Relaxed structures: I4/mmm In(101) on Fm-3m Co2MnSi(111)

4 cells of In(101) on 3 of Co2MnSi(111), with [1-1-1] along [1-21]; the film is strained by +3.2% and +2.6% in the plane and −4.8% along its normal. The learned potential PET-MAD placed the film on the substrate, for up to three pairs of terminations. DFT then relaxed up to 6 Å on each side of the interface, with the rest of the substrate held and the rest of the film rigid, and the same atoms of each slab alone.

The strained slab of I4/mmm In(101) alone (In20), relaxed in r2SCAN+rVV10:
20
Lattice="0 6.8255 0 -5.9111 -3.4128 0 0 0 24" pbc="T T F"
In -3.166 -1.525 6.885
In -0.211 0.181 6.884
In -3.166 1.888 6.884
In -0.211 3.594 6.885
In -5.149 -1.525 9.469
In -2.193 0.182 9.469
In -5.149 1.888 9.469
In -2.193 3.594 9.469
In -4.177 0.186 11.995
In -1.221 1.893 11.995
In -4.177 3.599 11.995
In -1.221 5.305 11.995
In -3.2 -1.514 14.51
In -0.244 0.192 14.51
In -3.2 1.898 14.51
In -0.244 3.605 14.51
In -5.176 -1.499 17.141
In -2.22 0.207 17.141
In -5.176 1.914 17.141
In -2.22 3.62 17.141

The interface (Co24In20Mn12Si12), relaxed in r2SCAN+rVV10:
68
Lattice="0 6.8255 0 -5.9111 -3.4128 0 0 0 38.4" pbc="T T F"
Co -3.941 0 7.134
Co 0 0 7.134
Co -1.97 3.413 7.134
Si -3.941 -2.275 7.938
Si -1.97 1.138 7.938
Si 0 4.55 7.938
Co -1.97 -1.138 8.743
Co -3.941 2.275 8.743
Co 0 2.275 8.743
Mn -3.941 0 9.547
Mn 0 0 9.547
Mn -1.97 3.413 9.547
Co -3.941 -2.275 10.351
Co -1.97 1.138 10.351
Co 0 4.55 10.351
Si -1.97 -1.138 11.156
Si -3.941 2.275 11.156
Si 0 2.275 11.156
Co -3.941 0 11.96
Co 0 0 11.96
Co -1.97 3.413 11.96
Mn -3.941 -2.275 12.765
Mn -1.97 1.138 12.765
Mn 0 4.55 12.765
Co -1.97 -1.138 13.569
Co -3.941 2.275 13.569
Co 0 2.275 13.569
Si -3.943 -0.001 14.372
Si -5.907 3.412 14.371
Si -1.97 3.414 14.367
Co -3.942 -2.276 15.187
Co -5.909 1.138 15.185
Co -1.971 1.141 15.17
Mn -5.909 -1.136 15.979
Mn -1.971 -1.135 15.955
Mn -3.943 2.276 15.989
Co -3.942 -0.001 16.783
Co 0 0 16.78
Co -1.971 3.418 16.767
Si -5.899 1.139 17.639
Si -1.973 1.158 17.56
Si -3.954 4.542 17.647
Co -1.972 -1.093 18.301
Co -3.925 2.263 18.408
Co -0.018 2.273 18.378
Mn -1.956 3.55 19.132
Mn -3.938 -0.047 19.173
Mn -0.019 -0.005 19.164
In -2.034 1.396 20.649
In -5.146 -1.465 21.09
In -4.887 1.869 21.069
In -2.048 5.38 21.065
In -1.745 3.057 23.333
In -4.652 -2.523 23.771
In -1.778 -0.264 23.75
In -4.763 0.969 23.826
In -3.695 -0.621 26.288
In -0.74 1.085 26.288
In -3.695 2.792 26.288
In -0.74 4.498 26.288
In -5.674 -0.615 28.803
In -2.718 1.091 28.803
In -5.674 2.798 28.803
In -2.718 4.504 28.803
In -4.694 -2.306 31.433
In -1.739 -0.6 31.433
In -4.694 1.107 31.433
In -1.739 2.813 31.433

The interface (Co24In20Mn12Si12), relaxed in r2SCAN+rVV10:
68
Lattice="0 6.8255 0 -5.9111 -3.4128 0 0 0 38.4" pbc="T T F"
Co -3.941 -2.275 6.929
Co -1.97 1.138 6.929
Co 0 4.55 6.929
Mn -1.97 -1.138 7.733
Mn -3.941 2.275 7.733
Mn 0 2.275 7.733
Co -3.941 0 8.538
Co 0 0 8.538
Co -1.97 3.413 8.538
Si -3.941 -2.275 9.342
Si -1.97 1.138 9.342
Si 0 4.55 9.342
Co -1.97 -1.138 10.146
Co -3.941 2.275 10.146
Co 0 2.275 10.146
Mn -3.941 0 10.951
Mn 0 0 10.951
Mn -1.97 3.413 10.951
Co -3.941 -2.275 11.755
Co -1.97 1.138 11.755
Co 0 4.55 11.755
Si -1.97 -1.138 12.56
Si -3.941 2.275 12.56
Si 0 2.275 12.56
Co -3.941 0 13.364
Co 0 0 13.364
Co -1.97 3.413 13.364
Mn -3.941 -2.275 14.158
Mn -1.971 1.138 14.156
Mn -0.001 4.551 14.156
Co -1.972 -1.138 14.994
Co -3.942 2.276 14.994
Co -0.001 2.275 14.993
Si -3.943 0.002 15.771
Si -0.004 -0.001 15.772
Si -1.97 3.412 15.773
Co -3.943 -2.276 16.547
Co -1.973 1.137 16.542
Co -0.002 4.551 16.541
Mn -5.902 -1.144 17.478
Mn -1.986 -1.146 17.479
Mn -3.94 2.288 17.481
Co -3.942 0.009 18.221
Co -0.013 -0.006 18.207
Co -1.96 3.407 18.223
Si -3.948 -2.276 18.829
Si -5.903 1.145 18.791
Si -1.972 1.139 18.794
In -0.78 -0.432 20.843
In -3.962 0.46 20.87
In -1.37 3.051 20.851
In -4.07 4.266 21.547
In -3.287 2.192 23.593
In -0.227 4.074 23.568
In -2.885 -0.95 23.723
In -0.252 0.837 23.735
In -5.103 -0.977 26.28
In -2.148 0.729 26.28
In -5.103 2.436 26.28
In -2.148 4.142 26.28
In -4.126 0.735 28.795
In -1.171 2.441 28.795
In -4.126 4.148 28.795
In -1.171 5.854 28.795
In -3.147 -0.956 31.425
In -0.191 0.75 31.425
In -3.147 2.457 31.425
In -0.191 4.163 31.425
